Relaxed structures from a DFT study of these cases:
- Al on In's site with added H near the interface of amorphous HfO2 on amorphous In2O3
- Al on In's site near the interface of amorphous HfO2 on amorphous In2O3

They can include metastable forms and reference structures, such as a clean host or a free molecule. Learned potentials proposed many of the starting structures, and made any amorphous part.

A periodic cell (AlHHf40In51O158, charge +2, net moment 1 μB), relaxed in HSE06:
251
Lattice="11 0 0 0 11 0 0 0 26.2338" pbc="T T T"
O 10.882 9.523 0.053
Hf 7.701 8.183 0.247
Hf 5.44 5.597 0.271
O 9.5 7.219 0.324
O 5.805 9.518 0.276
O 10.961 4.564 0.417
In 9.836 0.266 0.613
O 1.067 0.869 0.571
O 3.765 6.554 0.581
O 7.742 0.873 0.73
In 1.714 5.733 0.713
O 2.698 3.713 0.995
O 2.766 9.725 1.145
In 5.732 0.4 1.384
In 0.761 2.909 1.393
In 4.297 8.368 1.466
O 3.782 1.324 1.598
O 6.418 7.269 1.664
O 8.623 9.357 1.731
O 9.916 1.984 1.889
In 10.663 8.393 1.949
In 7.956 2.857 1.999
O 5.529 4.694 2.044
O 1.42 7.302 2.167
In 2.127 0.194 2.474
O 6.109 2.092 2.615
In 4.195 3.131 2.669
O 0.987 4.801 2.895
O 8.254 4.684 3.089
O 0.194 10.229 3.12
O 5.629 10.249 3.227
O 1.351 1.989 3.291
In 6.531 5.946 3.378
In 7.426 9.194 3.374
O 4.173 7.621 3.45
In 10.147 5.384 3.626
In 2.338 6.507 3.832
O 9.966 7.475 3.774
In 10.298 1.443 3.911
O 8.262 1.964 4.056
O 3.463 4.543 4.162
In 6.334 0.98 4.529
O 7.12 7.559 4.523
O 2.655 10.588 4.53
O 4.342 2.026 4.624
In 1.554 3.641 4.644
O 10.408 3.458 4.775
In 4.188 9.088 4.941
O 7.85 10.42 4.982
In 0.781 9.632 5.071
O 6.365 5.008 5.326
In 8.262 3.62 5.371
O 2.217 8.082 5.381
O 1.244 5.614 5.573
O 10.698 0.507 5.711
O 9.171 5.521 5.695
In 8.921 7.558 5.666
In 4.753 3.736 5.777
In 3.199 0.917 6.123
O 6.693 2.432 6.16
O 5.063 10.713 6.182
O 1.829 2.588 6.426
O 10.337 8.917 6.494
In 8.991 10.605 6.66
O 4.638 7.956 6.752
In 10.714 4.954 6.995
In 6.034 6.349 6.95
In 2.58 6.716 7.016
O 4.17 5.247 7.192
O 7.501 7.895 7.226
O 4.222 2.393 7.445
In 0.333 1.619 7.531
O 9.662 3.128 7.488
O 1.898 10.931 7.606
In 6.027 1.41 7.809
In 5.731 9.399 7.918
O 1.516 5.025 8.147
O 7.427 10.828 8.059
O 10.053 6.466 8.321
O 10.167 0.1 8.397
In 2.937 3.624 8.508
O 7.205 5.318 8.585
In 0.398 9.271 8.575
O 1.734 7.678 8.655
O 4.728 0.058 9.008
In 8.255 7.235 9.081
In 8.684 3.508 9.35
O 1.492 2.199 9.36
O 6.628 2.491 9.524
O 6.014 8.081 9.484
In 2.667 0.389 9.583
In 0.627 6.04 9.733
O 9.581 8.861 9.729
In 8.776 10.868 10.007
O 4.019 4.248 10.138
O 10.362 4.396 10.102
In 5.995 4.567 10.1
H 3.145 7.48 10.102
O 1.373 10.004 10.386
O 9.33 1.842 10.645
O 6.818 10.259 10.714
In 5.559 0.998 10.78
O 3.373 7.459 11.046
In 0.367 2.899 11.116
O 7.843 7.344 11.227
Al 6.031 7.807 11.214
O 3.612 1.22 11.29
O 7.698 4.237 11.337
O 1.636 4.774 11.511
O 0.42 7.164 11.457
O 5.652 6.082 11.577
In 9.661 8.265 11.841
In 3.622 5.409 11.923
In 1.86 8.689 11.887
O 8.968 10.242 12.116
O 6.781 1.054 12.399
In 8.299 2.556 12.437
In 7.661 5.81 12.734
O 1.042 1.708 12.766
O 5.771 8.641 12.778
O 10.19 3.699 12.896
In 3.07 2.248 13.026
In 0.215 5.514 12.963
O 4.47 3.739 13.087
O 0.187 9.012 13.316
In 7.113 10.158 13.293
O 9.456 6.763 13.38
O 3.115 9.191 13.433
In 10.213 10.789 13.696
O 3.717 6.246 13.921
O 9.285 1.578 14.036
O 7.213 3.319 14.174
O 1.569 4.025 14.216
O 6.568 5.882 14.455
Hf 4.443 8.096 14.547
O 3.702 1.027 14.579
Hf 0.154 2.666 14.559
O 8.824 9.354 14.674
Hf 5.449 4.153 14.822
O 0.712 6.405 14.821
In 2.252 10.483 14.787
O 6.932 0.291 15.13
O 0.527 0.568 15.151
Hf 10.442 7.955 15.2
O 6.224 8.388 15.399
Hf 2.441 5.513 15.477
Hf 7.995 2.147 15.673
O 9.678 3.57 15.695
O 1.188 8.893 15.721
O 3.613 3.864 15.873
O 3.865 9.752 16.024
Hf 4.938 0.61 16.209
O 9.084 6.455 16.175
O 3.412 7.218 16.215
O 5.928 2.555 16.265
Hf 7.065 6.825 16.355
Hf 8.084 10.004 16.543
O 9.212 0.728 16.603
O 0.969 2.494 16.56
O 5.726 5.287 16.66
O 9.903 9.001 16.96
Hf 9.352 4.735 17.292
Hf 2.361 8.569 17.331
Hf 0.164 0.866 17.429
O 1.849 5.089 17.368
O 8.043 3.196 17.516
O 6.301 10.79 17.489
O 3.634 1.132 17.599
Hf 2.613 3.15 17.639
O 7.396 8.367 17.621
Hf 6.27 3.987 18.04
O 1.416 10.372 17.957
O 0.807 7.475 18.101
O 7.627 5.622 18.247
O 4.436 3.406 18.553
O 10.648 4.487 18.73
O 8.549 10.228 18.822
O 1.519 1.705 18.933
O 10.091 1.579 19.026
Hf 10.182 8.62 18.979
Hf 6.572 9.671 19.129
O 3.227 9.053 19.163
Hf 1.274 5.833 19.334
Hf 2.938 0.154 19.406
O 5.823 7.88 19.522
O 2.159 3.905 19.616
O 3.192 6.282 19.62
O 9.027 7.291 19.858
O 4.979 10.749 19.911
Hf 0.248 2.964 20.125
O 6.135 4.492 20.092
Hf 7.142 6.429 20.242
Hf 8.964 0.575 20.422
O 10.562 10.003 20.364
Hf 4.113 3.67 20.527
O 7.231 1.807 20.595
O 0.457 7.533 20.578
Hf 4.028 7.69 20.581
O 3.672 1.705 20.793
O 7.212 10.253 21.048
O 0.31 4.958 21.134
O 1.992 10.727 21.229
O 9.617 2.475 21.324
O 8.454 5.156 21.276
Hf 5.656 0.783 21.541
O 5.465 6.642 21.584
Hf 7.465 3.503 21.83
Hf 0.88 9.127 21.832
Hf 9.903 6.569 21.852
O 1.12 2.495 21.967
O 3.22 4.715 21.968
O 7.818 7.581 22.015
O 5.397 2.861 22.131
O 2.764 8.063 22.107
O 9.296 0.145 22.381
O 10.012 8.54 22.676
O 4.282 10.949 22.74
Hf 2.514 1.096 22.811
Hf 8.042 9.572 22.9
Hf 1.333 4.476 22.983
O 6.484 4.786 23.207
O 0.655 6.486 23.155
Hf 10.255 1.783 23.263
Hf 6.511 6.803 23.423
O 6.792 0.315 23.515
O 8.235 2.77 23.495
Hf 4.448 4.412 23.613
O 6.159 8.838 23.642
O 0.839 0.572 23.758
O 3.033 2.829 23.816
O 9.23 6.278 23.925
O 1.143 9.016 23.908
O 10.782 3.655 23.972
O 4.61 6.424 24.12
Hf 2.613 7.305 24.091
O 2.517 5.233 24.443
Hf 5.029 10.315 24.551
Hf 10.449 7.88 24.738
O 8.566 9.025 24.822
O 3.15 0.465 24.875
O 3.507 8.944 24.948
O 9.393 1.119 25.002
Hf 7.462 1.76 25.087
In 9.427 4.693 25.285
O 4.969 3.919 25.519
O 6.899 6.579 25.468
O 5.503 1.153 25.576
O 1.221 7.28 25.628
Hf 1.79 10.148 25.584
In 3.565 2.279 25.879
O 7.912 3.545 26.165

A periodic cell (AlHHf40In51O158, charge +1), relaxed in HSE06:
251
Lattice="11 0 0 0 11 0 0 0 26.2338" pbc="T T T"
O 10.886 9.511 0.052
Hf 5.487 5.571 0.314
O 9.508 7.197 0.317
Hf 7.707 8.157 0.253
O 5.806 9.498 0.285
O 10.981 4.547 0.421
In 9.842 0.254 0.621
O 1.068 0.859 0.575
O 3.8 6.522 0.565
O 7.751 0.857 0.733
In 1.743 5.712 0.683
O 2.711 3.697 1.001
O 2.77 9.717 1.136
In 5.743 0.384 1.394
In 0.771 2.899 1.411
In 4.289 8.346 1.451
O 3.792 1.309 1.609
O 6.437 7.214 1.65
O 8.638 9.337 1.73
O 9.918 1.968 1.906
In 10.689 8.366 1.946
In 7.964 2.865 2.024
O 5.549 4.668 2.084
O 1.458 7.281 2.138
In 2.13 0.177 2.476
O 6.126 2.07 2.622
In 4.207 3.111 2.69
O 1.015 4.787 2.904
O 8.289 4.723 3.001
O 0.21 10.202 3.113
O 5.651 10.246 3.24
O 1.364 1.973 3.295
In 6.572 5.924 3.411
O 4.18 7.62 3.432
In 7.458 9.216 3.386
In 10.16 5.347 3.626
In 2.345 6.494 3.829
O 10.034 7.449 3.78
In 10.3 1.441 3.93
O 8.265 2.006 4.093
O 3.487 4.536 4.177
O 7.178 7.562 4.492
O 2.667 10.58 4.529
In 6.344 0.983 4.553
O 4.36 2.031 4.64
In 1.579 3.627 4.657
O 10.438 3.44 4.768
In 4.205 9.081 4.93
O 7.878 10.446 4.989
In 0.792 9.616 5.073
O 6.409 5.011 5.377
O 2.227 8.068 5.368
In 8.318 3.572 5.513
O 1.278 5.595 5.59
O 10.698 0.48 5.711
O 9.219 5.491 5.695
In 8.96 7.524 5.653
In 4.787 3.74 5.799
In 3.21 0.903 6.13
O 6.693 2.408 6.201
O 5.08 10.707 6.179
O 1.82 2.554 6.427
O 10.356 8.898 6.496
O 4.647 7.939 6.71
In 8.995 10.566 6.69
In 10.753 4.935 7.022
In 2.605 6.71 7.019
In 6.038 6.344 7.056
O 4.19 5.23 7.224
O 7.564 7.862 7.2
O 9.632 3.11 7.438
In 0.338 1.579 7.54
O 4.215 2.376 7.454
O 1.899 10.907 7.606
In 6.01 1.384 7.84
In 5.735 9.344 7.947
O 7.416 10.786 8.102
O 1.551 5.008 8.161
O 10.11 6.461 8.322
O 10.144 0.091 8.413
In 2.962 3.607 8.546
O 7.269 5.222 8.586
In 0.392 9.251 8.592
O 1.75 7.667 8.653
O 4.726 10.988 8.981
In 8.298 7.175 9.057
In 8.651 3.447 9.34
O 5.964 7.8 9.308
O 1.51 2.172 9.364
O 6.628 2.44 9.547
In 2.675 0.357 9.583
O 9.581 8.846 9.713
In 0.657 6.004 9.762
O 10.376 4.324 10.01
In 8.668 10.791 10.025
In 6.011 4.598 10.138
H 3.034 7.5 10.062
O 4.038 4.247 10.167
O 1.367 9.991 10.393
O 9.278 1.8 10.644
In 5.639 0.773 10.785
O 6.704 9.926 10.819
O 3.293 7.469 11.002
In 0.358 2.881 11.109
Al 6.137 8.037 11.09
O 7.875 7.369 11.168
O 3.682 1.133 11.261
O 7.699 4.289 11.367
O 1.626 4.794 11.492
O 5.66 6.197 11.536
O 0.39 7.155 11.464
In 9.656 8.271 11.844
In 3.635 5.473 11.9
In 1.841 8.684 11.91
O 8.986 10.262 12.109
In 8.267 2.591 12.438
O 6.715 1.174 12.452
In 7.542 5.916 12.723
O 1.122 1.746 12.752
O 5.802 8.567 12.846
In 3.167 2.209 12.947
O 10.203 3.676 12.863
In 0.184 5.513 12.97
O 4.465 3.78 13.096
In 7.071 10.225 13.162
O 0.177 9.015 13.32
O 9.407 6.762 13.38
O 3.135 9.184 13.433
In 10.171 10.777 13.733
O 3.656 6.28 13.895
O 9.282 1.593 14.024
O 7.237 3.397 14.226
O 1.522 4.08 14.233
Hf 0.176 2.662 14.533
O 6.45 5.96 14.469
Hf 4.502 8.079 14.513
O 3.719 1.026 14.562
O 8.814 9.338 14.66
Hf 5.44 4.16 14.838
O 0.686 6.426 14.825
In 2.26 10.48 14.766
O 6.925 0.289 15.112
O 0.532 0.567 15.127
Hf 10.423 7.959 15.198
Hf 2.423 5.533 15.465
O 6.234 8.423 15.496
Hf 7.994 2.138 15.66
O 9.704 3.554 15.697
O 1.18 8.903 15.715
O 3.601 3.88 15.873
O 3.857 9.758 16.021
Hf 4.942 0.597 16.195
O 9.059 6.443 16.173
O 3.425 7.213 16.218
O 5.924 2.543 16.273
Hf 7.05 6.823 16.389
O 0.986 2.475 16.547
Hf 8.05 9.977 16.508
O 9.206 0.7 16.582
O 5.733 5.264 16.687
O 9.893 9.001 16.952
Hf 9.357 4.72 17.277
Hf 2.368 8.573 17.302
Hf 0.156 0.861 17.414
O 1.835 5.089 17.365
O 8.053 3.18 17.509
O 6.294 10.769 17.485
O 3.639 1.129 17.596
Hf 2.613 3.155 17.627
O 7.441 8.349 17.665
O 1.409 10.377 17.953
Hf 6.28 3.959 18.05
O 0.803 7.48 18.094
O 7.632 5.602 18.264
O 4.435 3.4 18.556
O 10.644 4.481 18.728
O 8.55 10.237 18.83
O 1.518 1.706 18.93
O 10.09 1.577 19.02
Hf 10.17 8.618 18.966
O 3.223 9.054 19.149
Hf 6.582 9.669 19.13
Hf 1.269 5.835 19.32
Hf 2.936 0.156 19.389
O 5.822 7.876 19.508
O 2.158 3.906 19.614
O 3.187 6.277 19.619
O 9.034 7.282 19.87
O 4.979 10.742 19.913
Hf 0.249 2.961 20.118
O 6.135 4.478 20.101
Hf 7.144 6.422 20.235
Hf 8.969 0.571 20.422
O 10.562 9.997 20.358
Hf 4.108 3.668 20.526
O 7.232 1.805 20.597
O 0.459 7.529 20.572
Hf 4.025 7.696 20.56
O 3.674 1.703 20.792
O 0.305 4.953 21.134
O 7.211 10.251 21.056
O 1.991 10.729 21.226
O 9.623 2.468 21.324
O 8.45 5.152 21.282
Hf 5.654 0.778 21.538
O 5.464 6.64 21.561
Hf 7.458 3.501 21.836
Hf 9.906 6.562 21.846
Hf 0.881 9.124 21.819
O 1.123 2.494 21.968
O 3.216 4.708 21.975
O 7.816 7.576 22.021
O 5.394 2.854 22.137
O 2.768 8.074 22.091
O 9.301 0.138 22.385
O 10.014 8.533 22.673
O 4.285 10.95 22.745
Hf 2.516 1.094 22.809
Hf 8.044 9.567 22.904
Hf 1.333 4.472 22.981
O 0.679 6.489 23.138
O 6.476 4.786 23.206
Hf 10.257 1.781 23.265
Hf 6.482 6.808 23.407
O 6.797 0.31 23.528
O 8.233 2.761 23.496
Hf 4.444 4.407 23.623
O 6.155 8.84 23.638
O 0.843 0.576 23.764
O 3.037 2.822 23.823
O 9.266 6.266 23.927
O 1.143 9.019 23.899
O 10.782 3.653 23.974
O 4.58 6.433 24.063
Hf 2.609 7.301 24.07
O 2.509 5.224 24.457
Hf 5.031 10.312 24.555
Hf 10.454 7.875 24.732
O 8.566 9.011 24.824
O 3.155 0.461 24.88
O 3.506 8.939 24.941
O 9.401 1.118 25.009
Hf 7.47 1.754 25.096
In 9.437 4.694 25.302
O 6.891 6.572 25.446
O 4.98 3.918 25.526
O 5.509 1.145 25.589
O 1.226 7.276 25.62
Hf 1.791 10.143 25.578
In 3.576 2.27 25.888
O 7.914 3.543 26.172

A periodic cell (AlHHf40In51O158, charge +1), relaxed in HSE06:
251
Lattice="11 0 0 0 11 0 0 0 26.2338" pbc="T T T"
O 10.907 9.514 0.065
Hf 5.48 5.602 0.3
O 9.524 7.209 0.335
Hf 7.727 8.186 0.263
O 5.838 9.526 0.273
O 10.998 4.548 0.39
In 9.851 0.26 0.64
O 1.079 0.857 0.598
O 3.804 6.563 0.59
O 7.755 0.886 0.744
In 1.748 5.715 0.719
O 2.716 3.709 1.017
O 2.802 9.707 1.167
In 5.747 0.412 1.392
In 0.763 2.912 1.436
In 4.357 8.373 1.499
O 3.792 1.321 1.61
O 6.442 7.268 1.659
O 8.683 9.38 1.714
O 9.925 1.976 1.929
In 7.968 2.887 2.02
In 10.72 8.371 1.969
O 5.548 4.728 2.086
O 1.472 7.251 2.198
In 2.148 0.179 2.498
O 6.114 2.113 2.612
In 4.205 3.163 2.668
O 0.957 4.721 2.875
O 0.269 10.155 3.135
O 8.226 4.711 3.163
O 5.696 10.253 3.207
O 1.349 1.956 3.329
In 6.462 6.042 3.448
In 7.533 9.272 3.391
O 4.28 7.627 3.488
In 10.172 5.373 3.664
O 10.007 7.452 3.779
In 2.417 6.527 3.868
In 10.289 1.475 3.978
O 8.259 2.011 4.055
O 3.462 4.627 4.16
In 6.332 1.022 4.528
O 7.202 7.642 4.518
O 2.726 10.555 4.53
O 4.289 2.153 4.587
In 1.592 3.63 4.643
O 10.428 3.465 4.84
In 4.32 9.123 4.998
O 7.951 10.503 4.966
In 0.861 9.607 5.102
In 8.176 3.711 5.306
O 6.338 5.14 5.4
O 2.308 8.051 5.427
O 1.226 5.594 5.566
O 10.753 0.458 5.711
O 9.194 5.496 5.74
In 8.957 7.522 5.686
In 4.77 3.806 5.798
In 3.229 0.948 6.081
O 6.668 2.517 6.139
O 5.15 10.923 6.053
O 1.823 2.566 6.436
O 10.405 8.86 6.495
In 9.056 10.55 6.67
O 4.813 8.129 6.774
In 10.737 4.778 6.98
In 2.505 6.642 7.037
O 4.149 5.292 7.221
In 5.986 6.401 7.186
O 7.635 7.827 7.324
O 4.246 2.407 7.421
O 9.738 2.964 7.525
In 0.376 1.51 7.567
O 1.943 10.886 7.564
In 6.021 1.339 7.72
O 7.483 10.807 8.037
O 1.533 4.918 8.154
In 5.924 9.27 8.215
O 10.214 6.369 8.278
O 10.208 10.97 8.435
In 2.933 3.519 8.527
O 7.325 5.086 8.58
In 0.395 9.14 8.612
O 1.773 7.589 8.712
O 4.739 10.949 8.886
In 8.425 6.959 9.059
In 8.671 3.301 9.328
O 5.825 7.462 9.283
O 1.542 2.078 9.405
In 2.7 0.24 9.545
O 6.646 2.308 9.509
O 9.622 8.717 9.747
In 0.672 5.9 9.781
In 8.707 10.669 9.998
O 4.061 4.1 10.136
O 10.331 4.273 10.072
In 6.032 4.477 10.099
H 3.132 7.351 10.16
O 6.705 9.697 10.401
O 1.405 9.886 10.411
In 5.705 0.596 10.697
O 9.304 1.667 10.668
Al 6.175 7.813 11.014
In 0.355 2.811 11.119
O 7.896 7.167 11.11
O 3.29 7.294 11.118
O 3.743 0.856 11.26
O 7.685 4.126 11.352
O 1.612 4.679 11.487
O 0.386 7.052 11.501
O 5.663 6.026 11.587
In 3.623 5.235 11.874
In 9.625 8.153 11.855
In 1.841 8.579 11.939
O 8.898 10.12 12.126
O 6.738 0.945 12.407
In 8.239 2.449 12.421
In 7.569 5.711 12.736
O 5.877 8.519 12.693
O 1.141 1.689 12.765
In 3.221 1.953 12.899
O 10.183 3.586 12.868
In 0.155 5.43 12.996
O 4.47 3.546 13.053
O 0.157 8.956 13.336
O 9.36 6.669 13.387
In 7.083 10.108 13.369
O 3.164 8.939 13.52
In 10.187 10.743 13.679
O 3.765 5.899 13.934
O 9.25 1.532 14.037
O 7.21 3.475 14.184
O 1.435 4.085 14.28
Hf 4.66 7.729 14.265
O 6.34 6.068 14.398
Hf 0.171 2.604 14.546
O 3.761 0.857 14.559
O 8.79 9.348 14.721
Hf 5.319 4.181 14.793
O 0.68 6.443 14.81
In 2.305 10.335 14.816
O 0.558 0.496 15.108
O 6.928 0.317 15.176
Hf 10.42 7.958 15.237
O 6.112 8.442 15.401
Hf 2.374 5.513 15.505
Hf 7.962 2.198 15.644
O 9.688 3.564 15.686
O 1.156 8.867 15.781
O 3.557 3.839 15.881
O 3.413 7.242 16.076
O 5.895 2.596 16.244
O 9.033 6.467 16.161
Hf 4.912 0.6 16.281
Hf 7.03 6.883 16.363
O 3.708 9.918 16.388
O 9.219 0.784 16.61
O 0.975 2.444 16.554
O 5.718 5.321 16.633
Hf 8.102 10.075 16.594
O 9.887 9.017 16.997
Hf 9.346 4.738 17.271
Hf 2.426 8.559 17.327
Hf 0.158 0.843 17.448
O 1.829 5.095 17.394
O 8.025 3.22 17.497
O 6.321 10.847 17.543
O 7.348 8.409 17.605
O 3.651 1.242 17.684
Hf 2.593 3.137 17.666
Hf 6.252 4.024 18.016
O 0.797 7.458 18.125
O 1.351 10.327 18.054
O 7.609 5.652 18.235
O 4.409 3.529 18.552
O 10.625 4.484 18.732
O 8.55 10.239 18.841
O 10.081 1.577 19.041
O 1.496 1.698 18.95
Hf 10.24 8.638 19.003
O 3.211 9.026 19.213
Hf 6.567 9.681 19.156
Hf 1.261 5.839 19.348
Hf 2.921 0.143 19.409
O 5.826 7.883 19.535
O 2.139 3.899 19.64
O 3.19 6.265 19.639
O 9.045 7.31 19.853
O 4.967 10.743 19.927
Hf 0.235 2.969 20.134
O 6.161 4.489 20.092
Hf 7.16 6.433 20.24
Hf 8.964 0.578 20.444
O 10.555 10.017 20.418
Hf 4.112 3.695 20.533
O 7.231 1.811 20.616
O 0.474 7.553 20.611
Hf 4.029 7.676 20.599
O 3.685 1.723 20.786
O 0.301 4.974 21.148
O 7.208 10.261 21.067
O 2.006 10.74 21.246
O 9.612 2.485 21.34
O 8.46 5.171 21.292
Hf 5.645 0.799 21.541
O 5.489 6.628 21.586
Hf 7.469 3.512 21.841
Hf 9.909 6.588 21.868
Hf 0.895 9.144 21.863
O 1.122 2.508 21.979
O 3.224 4.727 21.987
O 7.835 7.596 22.021
O 5.398 2.877 22.14
O 2.78 8.066 22.131
O 9.286 0.162 22.409
O 10.028 8.554 22.704
Hf 2.516 1.109 22.826
O 4.29 10.971 22.758
Hf 8.048 9.581 22.921
Hf 1.337 4.489 22.995
O 6.496 4.787 23.231
O 0.663 6.494 23.18
Hf 10.259 1.793 23.279
Hf 6.526 6.806 23.426
O 6.805 0.317 23.547
O 8.236 2.776 23.511
Hf 4.458 4.416 23.633
O 6.167 8.841 23.643
O 0.839 0.575 23.752
O 3.041 2.835 23.834
O 9.237 6.289 23.933
O 1.167 9.02 23.932
O 10.78 3.67 23.97
O 4.62 6.432 24.11
Hf 2.635 7.309 24.112
O 2.527 5.236 24.463
Hf 5.047 10.322 24.564
Hf 10.472 7.885 24.757
O 8.582 9.029 24.838
O 3.152 0.466 24.891
O 9.413 1.137 25.03
O 3.532 8.947 24.96
Hf 7.476 1.766 25.107
In 9.44 4.709 25.298
O 4.978 3.931 25.541
O 6.916 6.591 25.47
O 5.511 1.167 25.588
Hf 1.818 10.136 25.621
O 1.246 7.286 25.656
In 3.574 2.277 25.897
O 7.922 3.567 26.188

A periodic cell (Hf40In52O158), relaxed in r2SCAN:
250
Lattice="11 0 0 0 11 0 0 0 26.2338" pbc="T T T"
O 9.523 7.157 0.248
Hf 7.714 8.148 0.225
O 5.844 9.494 0.221
Hf 5.533 5.55 0.282
O 10.964 4.577 0.389
O 1.049 0.866 0.543
O 3.834 6.5 0.488
In 1.77 5.702 0.649
In 9.825 0.244 0.668
O 7.735 0.848 0.72
O 2.704 3.701 0.968
O 2.788 9.74 1.091
In 5.734 0.374 1.378
In 0.74 2.914 1.372
In 4.296 8.334 1.39
O 3.791 1.319 1.582
O 6.429 7.219 1.572
O 8.675 9.349 1.649
O 9.866 2.023 1.909
In 10.745 8.371 1.889
In 7.919 2.981 2.041
O 5.596 4.642 2.043
O 1.549 7.327 2.055
In 2.123 0.205 2.446
O 6.137 2.049 2.613
In 4.23 3.116 2.671
O 1.015 4.821 2.843
O 8.261 4.897 2.853
O 0.201 10.232 3.013
O 5.603 10.218 3.202
O 1.333 2.006 3.259
In 7.488 9.31 3.324
In 6.466 6.009 3.411
O 4.29 7.527 3.364
In 10.133 5.382 3.554
O 10.092 7.504 3.722
In 2.393 6.516 3.757
In 10.25 1.554 3.953
O 8.238 2.223 4.14
O 3.549 4.569 4.121
O 7.158 7.661 4.431
O 2.687 10.643 4.473
In 6.368 1.06 4.593
O 4.391 2.063 4.637
In 1.643 3.659 4.58
O 10.491 3.544 4.84
In 4.246 9.114 4.791
O 7.944 10.583 4.897
In 0.788 9.656 4.991
O 2.257 8.135 5.228
O 6.434 5.06 5.387
O 1.381 5.657 5.513
O 9.223 5.594 5.634
In 8.951 7.622 5.556
O 10.713 0.542 5.684
In 8.273 3.685 5.662
In 4.812 3.759 5.824
In 3.246 0.925 6.118
O 5.128 10.727 6.125
O 6.702 2.434 6.317
O 1.897 2.642 6.385
O 10.378 8.944 6.463
O 4.628 7.95 6.583
In 8.987 10.596 6.679
In 10.843 4.981 6.818
In 2.684 6.801 6.913
In 6.031 6.391 7.119
O 7.599 8.011 7.119
O 4.176 5.241 7.211
In 0.365 1.722 7.473
O 4.227 2.356 7.502
O 9.717 3.26 7.527
O 1.936 10.975 7.593
In 5.722 9.431 7.778
In 6.051 1.466 8.029
O 1.518 5.061 8.119
O 7.476 10.83 8.236
O 10.219 0.211 8.347
O 9.86 6.109 8.446
O 1.647 7.752 8.441
In 2.983 3.693 8.513
In 0.488 9.445 8.479
O 7.233 5.235 8.617
In 8.225 7.361 9.041
O 5.962 7.764 9.028
O 4.767 10.953 9.092
O 1.504 2.246 9.329
In 9.031 4.114 9.393
In 2.715 0.452 9.579
In 0.662 6.255 9.569
O 9.686 8.891 9.617
O 6.455 2.355 9.832
In 8.878 0.084 9.947
O 4.04 4.394 10.113
In 6.064 4.415 10.184
O 1.406 10.042 10.384
O 9.457 2.057 10.587
O 10.686 4.651 10.556
In 5.465 0.818 11.027
In 5.511 7.931 11.022
In 0.45 2.775 11.144
O 3.483 7.376 11.238
O 7.874 7.485 11.156
O 7.906 4.399 11.314
O 3.492 1.269 11.382
O 0.572 7.122 11.443
O 5.936 9.831 11.62
O 5.732 5.947 11.719
In 9.752 8.302 11.715
In 1.996 8.67 11.808
O 9.012 10.317 11.93
O 1.908 4.244 11.962
In 3.676 5.384 11.975
O 6.913 1.217 12.399
In 8.357 2.683 12.427
In 7.643 6.016 12.695
In 0.193 5.436 12.778
O 0.892 1.472 12.861
O 10.241 3.629 13.044
In 2.933 2.424 13.069
O 4.568 3.699 13.146
O 0.253 9.047 13.238
In 7.231 10.327 13.219
O 9.511 6.841 13.335
O 3.167 9.101 13.504
In 10.371 10.904 13.452
O 6.108 8.526 13.899
O 9.22 1.514 14.063
O 3.81 6.123 14.125
O 7.239 3.39 14.247
O 1.628 3.783 14.448
O 6.67 5.931 14.54
O 3.651 1.037 14.588
O 8.875 9.413 14.596
Hf 0.103 2.574 14.669
O 0.76 6.349 14.674
Hf 5.459 4.21 14.837
Hf 4.253 8.03 14.768
In 2.227 10.492 14.756
O 6.897 0.293 15.141
Hf 10.475 7.946 15.079
O 0.469 0.482 15.264
O 6.312 8.437 15.383
Hf 2.382 5.409 15.521
Hf 7.95 2.125 15.665
O 1.224 8.827 15.685
O 9.665 3.504 15.761
O 3.648 3.84 15.99
O 3.827 9.701 16.095
Hf 4.914 0.631 16.191
O 9.176 6.372 16.187
O 5.895 2.537 16.283
Hf 7.189 6.702 16.389
O 3.348 7.12 16.397
Hf 8.111 10.002 16.471
O 9.173 0.721 16.656
O 0.911 2.436 16.689
O 5.724 5.306 16.723
O 9.879 8.93 16.904
Hf 9.382 4.659 17.341
O 1.75 5.009 17.392
Hf 2.3 8.545 17.386
Hf 0.109 0.796 17.47
O 7.278 8.367 17.488
O 6.284 10.801 17.476
O 3.574 1.069 17.602
O 8.019 3.154 17.555
Hf 2.604 3.087 17.671
Hf 6.248 3.944 18.048
O 0.783 7.405 18.098
O 1.293 10.268 18.058
O 7.663 5.595 18.239
O 4.445 3.298 18.593
O 10.63 4.437 18.814
O 8.555 10.16 18.797
Hf 10.203 8.612 18.945
O 1.502 1.627 19.016
O 10.053 1.566 19.053
Hf 6.561 9.669 19.088
O 3.218 9.028 19.192
Hf 2.929 0.126 19.439
Hf 1.27 5.784 19.355
O 5.837 7.865 19.488
O 2.165 3.859 19.636
O 3.199 6.234 19.6
O 9.028 7.288 19.796
O 4.981 10.738 19.904
O 6.137 4.474 20.084
Hf 0.246 2.914 20.157
Hf 7.152 6.413 20.222
Hf 8.954 0.538 20.43
O 10.541 9.98 20.375
Hf 4.12 3.637 20.549
O 7.228 1.786 20.578
O 0.469 7.498 20.565
Hf 4.043 7.643 20.562
O 3.658 1.675 20.824
O 7.218 10.233 21.022
O 0.327 4.933 21.165
O 8.475 5.132 21.239
O 9.598 2.465 21.346
O 1.978 10.706 21.251
Hf 5.661 0.758 21.549
O 5.487 6.606 21.546
Hf 7.494 3.473 21.815
Hf 9.911 6.542 21.835
Hf 0.887 9.094 21.81
O 1.109 2.468 21.999
O 3.219 4.709 21.971
O 7.829 7.569 21.963
O 5.407 2.834 22.134
O 2.781 8.024 22.081
O 9.296 0.135 22.394
O 10.02 8.527 22.648
O 4.276 10.906 22.723
Hf 2.514 1.071 22.83
Hf 8.044 9.554 22.881
Hf 1.335 4.452 23.012
O 6.504 4.766 23.177
O 0.649 6.474 23.166
Hf 10.248 1.777 23.297
Hf 6.547 6.782 23.393
O 6.791 0.296 23.491
O 8.226 2.745 23.494
Hf 4.471 4.404 23.608
O 6.158 8.813 23.596
O 0.837 0.569 23.801
O 3.026 2.826 23.805
O 9.201 6.274 23.856
O 1.173 9.017 23.862
O 10.759 3.665 23.982
O 4.624 6.421 24.037
Hf 2.647 7.295 24.072
O 2.526 5.224 24.468
Hf 5.049 10.295 24.538
Hf 10.47 7.872 24.699
O 8.563 8.997 24.784
O 3.164 0.45 24.852
O 3.531 8.922 24.931
O 9.397 1.121 25.032
Hf 7.46 1.765 25.113
In 9.39 4.76 25.314
O 6.951 6.529 25.411
O 4.998 3.895 25.495
O 5.503 1.139 25.557
O 1.247 7.297 25.599
Hf 1.781 10.145 25.555
In 3.569 2.269 25.87
O 7.861 3.569 26.149
O 10.88 9.507 26.217
